Relaxed structures: P4/mmm BaNb7O9(001) on Fm-3m HfC(100)

5 cells of BaNb7O9(001) on 8 of HfC(100), with [2-10] along [001]; the film is strained by −1.1% and −1.1% in the plane and +0.8% along its normal. The learned potential PET-MAD placed the film on the substrate, for up to three pairs of terminations. DFT then relaxed up to 6 Å on each side of the interface, with the rest of the substrate held and the rest of the film rigid, and the same atoms of each slab alone.

The interface (5 Ba, 40 C, 40 Hf, 35 Nb and 45 O atoms), relaxed in r2SCAN+rVV10:
165
Lattice="6.5507 6.5507 0 -6.5507 6.5507 0 0 0 35.84" pbc="T T F"
C -1.639 4.91 6.815
C 1.636 4.91 6.815
C 4.912 4.91 6.815
C -4.915 8.185 6.815
C -1.639 8.186 6.815
C 1.636 8.185 6.815
C 4.912 8.185 6.815
C 1.636 11.461 6.815
Hf -0.001 0 6.896
Hf -3.276 3.275 6.896
Hf -0.001 3.275 6.896
Hf 3.275 3.275 6.896
Hf -3.276 6.551 6.896
Hf -0.001 6.551 6.896
Hf 3.275 6.551 6.896
Hf -0.001 9.826 6.896
C -0.002 3.273 9.1
C 3.273 3.273 9.1
C -3.277 6.549 9.1
C -0.002 6.549 9.1
C 3.273 6.548 9.1
C 6.549 6.549 9.1
C -0.002 9.824 9.1
C 3.273 9.824 9.1
Hf -1.637 1.639 9.154
Hf 1.638 1.638 9.154
Hf -4.912 4.914 9.154
Hf -1.637 4.914 9.154
Hf 1.638 4.914 9.154
Hf 4.913 4.914 9.154
Hf -1.637 8.189 9.154
Hf 1.638 8.189 9.154
Hf 0 0 11.432
C -1.638 1.638 11.432
C 1.638 1.638 11.432
Hf -3.275 3.275 11.432
Hf 0 3.275 11.432
Hf 3.275 3.275 11.432
C -4.913 4.913 11.432
C -1.638 4.913 11.432
C 1.638 4.913 11.432
C 4.913 4.913 11.432
Hf -3.275 6.551 11.432
Hf 0 6.551 11.432
Hf 3.275 6.551 11.432
C -1.638 8.188 11.432
C 1.638 8.188 11.432
Hf 0 9.826 11.432
Hf -1.637 1.637 13.723
Hf 1.619 1.655 13.732
C -3.259 3.282 13.728
Hf -4.914 4.914 13.689
Hf -1.62 4.932 13.729
C 6.534 6.543 13.731
C -3.283 6.567 13.729
Hf -1.638 8.188 13.724
Hf 1.655 8.171 13.73
C 0.006 9.809 13.73
Hf -1.654 11.445 13.732
C 0.006 3.288 13.797
C 3.263 3.28 13.799
Hf 1.638 4.914 13.772
C 0.012 6.545 13.795
C 3.271 6.538 13.797
Hf -3.244 3.362 15.919
C -4.913 4.912 15.935
Hf -3.361 6.58 15.924
Hf 0.088 9.793 15.926
Hf -0.031 13.014 15.93
C -1.639 1.639 16.017
C -1.64 8.184 16.018
C 1.568 1.603 16.073
Hf -0.009 3.223 16.058
C -1.671 4.979 16.066
Hf -0.055 6.558 16.058
Hf 3.283 6.61 16.059
C 1.705 8.223 16.065
Hf -3.22 9.818 16.059
C -1.602 11.393 16.074
C 1.639 4.916 16.233
Nb 1.643 4.931 18.456
Nb 0.413 1.079 18.634
O 0.794 3.073 18.565
O 3.501 4.082 18.567
O -2.946 4.211 18.614
O -0.214 5.787 18.56
Nb -2.208 6.176 18.636
O 2.498 6.79 18.562
O -4.18 6.891 18.611
Nb 2.885 8.787 18.635
O 0.919 9.524 18.608
Nb -1.052 10.255 18.632
O -0.313 12.213 18.605
O -1.628 1.661 18.757
O -1.632 8.213 18.757
Nb -2.941 4.269 20.633
Nb -4.241 6.9 20.634
Nb 0.981 9.521 20.629
Nb -0.32 12.149 20.631
Nb -1.631 1.66 20.708
Nb 0.973 2.966 20.661
Nb 3.613 4.263 20.661
Nb -0.323 5.607 20.658
Nb 2.317 6.903 20.658
Nb -1.63 8.211 20.708
O -0.975 3.639 20.794
O -4.906 4.935 20.768
O 4.266 6.231 20.793
O 0.349 7.555 20.791
O -3.609 8.865 20.794
Nb 0.343 1.007 22.813
O 0.99 2.973 22.812
O -2.944 4.276 22.82
O 3.607 4.279 22.813
Nb 1.645 4.935 22.804
O -0.317 5.59 22.811
Nb -2.283 6.237 22.814
O -4.247 6.896 22.82
O 2.301 6.897 22.811
Nb 2.946 8.863 22.813
O 0.986 9.524 22.818
Nb -0.977 10.184 22.812
O -0.316 12.145 22.818
O -1.631 1.659 22.859
O -1.63 8.211 22.859
O -0.977 3.629 24.863
O -4.908 4.939 24.863
O 4.263 6.249 24.863
O 0.333 7.559 24.863
O -3.598 8.869 24.863
Nb -1.628 1.661 24.956
Nb 0.987 2.968 24.956
Nb -2.943 4.278 24.956
Nb 3.613 4.281 24.956
Nb -0.318 5.591 24.956
Nb -4.248 6.901 24.956
Nb 2.297 6.898 24.956
Nb -1.633 8.209 24.956
Nb 0.993 9.522 24.956
Nb -0.323 12.139 24.956
Nb 0.334 1.011 26.963
Nb 1.644 4.941 26.963
Nb -2.287 6.251 26.963
Nb 2.954 8.871 26.963
Nb -0.977 10.182 26.963
O -1.632 1.664 27.07
O 0.986 2.974 27.07
O -2.945 4.284 27.07
O 3.609 4.284 27.07
O -0.322 5.594 27.07
O -4.252 6.905 27.07
O 2.296 6.904 27.07
O -1.634 8.214 27.07
O 0.988 9.525 27.07
O -0.324 12.145 27.07
Ba -0.977 3.632 28.941
Ba -4.907 4.943 28.941
Ba 4.264 6.253 28.941
Ba 0.333 7.563 28.941
Ba -3.597 8.873 28.941
O 0.331 1.008 29.027
O 1.641 4.938 29.027
O -2.289 6.248 29.027
O 2.952 8.868 29.027
O -0.979 10.178 29.027

The strained slab of P4/mmm BaNb7O9(001) alone (5 Ba, 35 Nb and 45 O atoms), relaxed in r2SCAN+rVV10:
85
Lattice="6.5507 6.5507 0 -6.5507 6.5507 0 0 0 24" pbc="T T F"
O -1.625 1.658 6.806
O 0.997 2.969 6.806
O -2.934 4.279 6.806
O 3.616 4.279 6.806
O -0.314 5.589 6.806
O -4.245 6.899 6.806
O 2.306 6.899 6.806
O -1.623 8.21 6.806
O 0.995 9.519 6.806
O -0.314 12.14 6.806
Nb 0.341 1.004 6.909
Nb 1.651 4.934 6.909
Nb -2.279 6.244 6.908
Nb 2.961 8.864 6.909
Nb -0.969 10.175 6.908
Nb -1.624 1.659 8.841
Nb 0.995 2.965 8.841
Nb -2.935 4.277 8.841
Nb 3.62 4.277 8.841
Nb -0.315 5.589 8.841
Nb -4.241 6.898 8.841
Nb 2.306 6.898 8.841
Nb -1.625 8.208 8.841
Nb 0.996 9.519 8.841
Nb -0.316 12.135 8.841
O -0.97 3.624 8.987
O -4.9 4.934 8.986
O 4.271 6.244 8.987
O 0.341 7.554 8.986
O -3.59 8.865 8.986
Nb 0.34 1.005 11.029
O -1.625 1.659 11.017
O 0.996 2.97 11.017
O -2.935 4.28 11.017
O 3.615 4.279 11.017
Nb 1.65 4.935 11.03
O -0.315 5.589 11.017
Nb -2.28 6.245 11.027
O -4.246 6.9 11.017
O 2.305 6.9 11.017
O -1.625 8.21 11.017
Nb 2.96 8.865 11.028
O 0.995 9.52 11.017
Nb -0.97 10.176 11.026
O -0.314 12.141 11.017
O -0.971 3.628 13.059
O -4.902 4.938 13.059
O 4.269 6.248 13.059
O 0.339 7.558 13.059
O -3.591 8.868 13.059
Nb -1.621 1.66 13.152
Nb 0.994 2.967 13.152
Nb -2.937 4.277 13.152
Nb 3.619 4.28 13.152
Nb -0.311 5.59 13.152
Nb -4.242 6.9 13.152
Nb 2.304 6.897 13.152
Nb -1.627 8.208 13.152
Nb 0.999 9.521 13.152
Nb -0.317 12.138 13.152
Nb 0.34 1.01 15.159
Nb 1.65 4.94 15.159
Nb -2.28 6.25 15.159
Nb 2.96 8.871 15.159
Nb -0.97 10.181 15.159
O -1.626 1.663 15.266
O 0.992 2.973 15.266
O -2.938 4.283 15.266
O 3.615 4.283 15.266
O -0.316 5.593 15.266
O -4.246 6.904 15.266
O 2.302 6.903 15.266
O -1.628 8.213 15.266
O 0.994 9.524 15.266
O -0.318 12.144 15.266
Ba -0.97 3.632 17.137
Ba -4.901 4.942 17.137
Ba 4.27 6.252 17.137
Ba 0.34 7.562 17.137
Ba -3.591 8.872 17.137
O 0.337 1.007 17.223
O 1.648 4.937 17.223
O -2.283 6.247 17.223
O 2.958 8.867 17.223
O -0.973 10.178 17.223

The interface (5 Ba, 40 C, 40 Hf, 35 Nb and 45 O atoms), relaxed in r2SCAN+rVV10:
165
Lattice="6.5507 6.5507 0 -6.5507 6.5507 0 0 0 36" pbc="T T F"
Hf -0.001 0 6.633
Hf -3.276 3.275 6.633
Hf -0.001 3.275 6.633
Hf 3.275 3.275 6.633
C -1.639 4.91 6.552
C 1.636 4.91 6.552
C 4.912 4.91 6.552
Hf -3.276 6.551 6.633
Hf -0.001 6.551 6.633
Hf 3.275 6.551 6.633
C -4.915 8.185 6.552
C -1.639 8.186 6.552
C 1.636 8.185 6.552
C 4.912 8.185 6.552
Hf -0.001 9.826 6.633
C 1.636 11.461 6.552
C -0.002 3.273 8.836
C 3.273 3.273 8.836
C -3.277 6.549 8.836
C -0.002 6.549 8.836
C 3.273 6.548 8.836
C 6.549 6.549 8.836
C -0.002 9.824 8.836
C 3.273 9.824 8.836
Hf -1.637 1.639 8.891
Hf 1.638 1.638 8.891
Hf -4.912 4.914 8.891
Hf -1.637 4.914 8.891
Hf 1.638 4.914 8.891
Hf 4.913 4.914 8.891
Hf -1.637 8.189 8.891
Hf 1.638 8.189 8.891
Hf 0 0 11.168
C -1.638 1.638 11.168
C 1.638 1.638 11.168
Hf -3.275 3.275 11.168
Hf 0 3.275 11.168
Hf 3.275 3.275 11.168
C -4.913 4.913 11.168
C -1.638 4.913 11.168
C 1.638 4.913 11.168
C 4.913 4.913 11.168
Hf -3.275 6.551 11.168
Hf 0 6.551 11.168
Hf 3.275 6.551 11.168
C -1.638 8.188 11.168
C 1.638 8.188 11.168
Hf 0 9.826 11.168
Hf -1.648 4.918 13.444
Hf 1.64 4.923 13.45
Hf -4.902 8.191 13.448
Hf 4.913 8.178 13.442
C 0.001 3.278 13.461
C 3.283 3.285 13.51
C -6.541 6.543 13.499
C 3.276 6.549 13.498
C -3.277 6.553 13.499
C -0.01 6.558 13.505
Hf -1.632 8.204 13.479
Hf 1.622 8.193 13.474
C 0 9.824 13.545
C 3.267 9.816 13.495
Hf 1.629 11.45 13.473
Hf -1.624 11.454 13.477
Hf -0.006 3.277 15.606
Hf 3.25 3.308 15.715
Hf -0.031 6.522 15.703
Hf -6.523 6.576 15.688
Hf -3.283 6.551 15.68
Hf 3.282 6.555 15.678
Hf 3.301 9.799 15.678
C -1.608 1.631 15.76
C 1.639 1.67 15.779
C -1.655 4.886 15.768
C 1.609 4.925 15.785
Hf 0.01 9.82 15.833
C -4.888 4.907 15.853
C 4.923 4.938 15.865
C -1.663 8.189 15.87
C 1.641 8.161 15.857
Ba -3.881 4.52 18.95
Ba 0.181 3.134 18.951
O 2.813 4.388 19.032
Ba 5.316 5.694 18.951
O -1.107 5.866 19.037
O -5.136 7.042 19.04
Ba 1.463 7.177 18.953
Ba -2.402 8.372 18.954
O 3.99 8.424 19.044
O 0.116 9.732 18.966
O -0.525 1.206 20.985
O 2.086 2.498 20.99
O -1.821 3.821 20.979
Nb 2.757 4.457 21.027
O 0.797 5.113 20.985
Nb -1.161 5.783 21.018
O -3.139 6.431 20.985
O 3.407 6.432 20.984
Nb -5.114 7.086 21.028
O -0.514 7.754 20.994
Nb 4.06 8.41 21.018
O 2.092 9.064 20.991
Nb 0.132 9.716 21.044
O -1.826 10.365 20.996
O 0.787 11.672 20.992
Nb -0.524 1.195 23.094
Nb 2.1 2.503 23.094
O 0.134 3.16 23.146
Nb -1.83 3.817 23.093
O -3.795 4.471 23.145
Nb 0.79 5.125 23.093
O 5.374 5.78 23.145
Nb -3.141 6.436 23.09
Nb 3.41 6.437 23.089
O 1.446 7.091 23.144
Nb -0.518 7.746 23.089
O -2.485 8.399 23.145
Nb 2.099 9.058 23.089
Nb -1.832 10.365 23.091
Nb 0.789 11.677 23.09
O -0.521 1.193 25.225
O 2.097 2.508 25.224
O -1.833 3.818 25.224
Nb 2.757 4.471 25.192
O 0.789 5.124 25.225
Nb -1.174 5.781 25.192
O -3.141 6.434 25.225
O 3.407 6.438 25.224
Nb -5.104 7.091 25.192
O -0.523 7.748 25.224
Nb 4.067 8.401 25.192
O 2.099 9.054 25.225
Nb 0.137 9.711 25.192
O -1.831 10.364 25.225
O 0.787 11.679 25.224
O 0.137 3.161 27.242
O -3.794 4.471 27.242
O 5.377 5.781 27.242
O 1.447 7.091 27.242
O -2.484 8.401 27.242
Nb -0.518 1.196 27.42
Nb 2.098 2.498 27.421
Nb -1.832 3.809 27.421
Nb 0.792 5.126 27.42
Nb -3.139 6.436 27.42
Nb 3.408 6.429 27.421
Nb -0.522 7.739 27.421
Nb 2.102 9.056 27.42
Nb -1.829 10.367 27.42
Nb 0.788 11.669 27.421
Nb 2.758 4.477 29.33
Nb -1.173 5.787 29.33
Nb -5.103 7.097 29.33
Nb 4.068 8.407 29.33
Nb 0.138 9.717 29.33
O -0.52 1.199 29.461
O 2.1 2.506 29.462
O -1.83 3.817 29.462
O 0.79 5.13 29.461
O -3.141 6.44 29.461
O 3.411 6.437 29.462
O -0.52 7.747 29.462
O 2.1 9.06 29.461
O -1.83 10.37 29.461
O 0.79 11.677 29.462

The strained slab of P4/mmm BaNb7O9(001) alone (5 Ba, 35 Nb and 45 O atoms), relaxed in r2SCAN+rVV10:
85
Lattice="6.5507 6.5507 0 -6.5507 6.5507 0 0 0 24" pbc="T T F"
O 2.756 4.472 6.747
O -1.174 5.782 6.747
O -5.104 7.092 6.747
O 4.066 8.402 6.747
O 0.136 9.712 6.747
Ba 0.134 3.163 6.866
Ba -3.797 4.473 6.866
Ba 5.374 5.784 6.866
Ba 1.444 7.094 6.866
Ba -2.487 8.404 6.866
O -0.521 1.197 8.747
O 2.1 2.507 8.747
O -1.83 3.818 8.747
O 0.789 5.128 8.747
O -3.141 6.438 8.747
O 3.41 6.438 8.747
O -0.52 7.748 8.747
O 2.1 9.058 8.747
O -1.831 10.368 8.747
O 0.79 11.678 8.747
Nb 2.755 4.473 8.82
Nb -1.176 5.783 8.82
Nb -5.106 7.093 8.82
Nb 4.065 8.403 8.82
Nb 0.134 9.714 8.82
Nb -0.522 1.199 10.861
Nb 2.1 2.51 10.861
O 0.134 3.164 10.902
Nb -1.831 3.82 10.861
O -3.796 4.474 10.902
Nb 0.789 5.13 10.861
O 5.375 5.784 10.902
Nb -3.142 6.44 10.861
Nb 3.41 6.44 10.861
O 1.445 7.094 10.902
Nb -0.52 7.75 10.861
O -2.486 8.404 10.902
Nb 2.099 9.06 10.861
Nb -1.832 10.37 10.861
Nb 0.79 11.681 10.861
O -0.521 1.197 12.99
O 2.097 2.511 12.989
O -1.833 3.822 12.989
Nb 2.757 4.474 12.957
O 0.789 5.127 12.99
Nb -1.173 5.785 12.957
O -3.141 6.437 12.99
O 3.407 6.442 12.989
Nb -5.104 7.095 12.957
O -0.523 7.752 12.989
Nb 4.067 8.405 12.957
O 2.099 9.058 12.99
Nb 0.137 9.715 12.957
O -1.831 10.368 12.99
O 0.787 11.682 12.989
O 0.137 3.164 15.007
O -3.794 4.475 15.007
O 5.377 5.785 15.007
O 1.447 7.095 15.007
O -2.483 8.405 15.007
Nb -0.518 1.199 15.185
Nb 2.098 2.502 15.186
Nb -1.832 3.812 15.186
Nb 0.792 5.13 15.185
Nb -3.139 6.44 15.185
Nb 3.409 6.433 15.186
Nb -0.522 7.743 15.186
Nb 2.102 9.06 15.185
Nb -1.829 10.37 15.185
Nb 0.788 11.673 15.186
Nb 2.758 4.48 17.095
Nb -1.172 5.79 17.095
Nb -5.103 7.101 17.095
Nb 4.068 8.411 17.095
Nb 0.138 9.721 17.095
O -0.52 1.203 17.226
O 2.101 2.51 17.227
O -1.83 3.82 17.227
O 0.79 5.133 17.226
O -3.14 6.444 17.226
O 3.411 6.441 17.227
O -0.52 7.751 17.227
O 2.1 9.064 17.226
O -1.83 10.374 17.226
O 0.791 11.681 17.227
